Relaxed crystal structures

Y4CoSe3 (Pm-3m), relaxed in r2SCAN:
{"group": "Pm-3m", "cell": {"a": 5.75}, "sites": [["Co", "1a", 0, 0, 0], ["Se", "3c", 0, 0.5, 0.5], ["Y", "3d", 0.5, 0, 0], ["Y", "1b", 0.5, 0.5, 0.5]]}
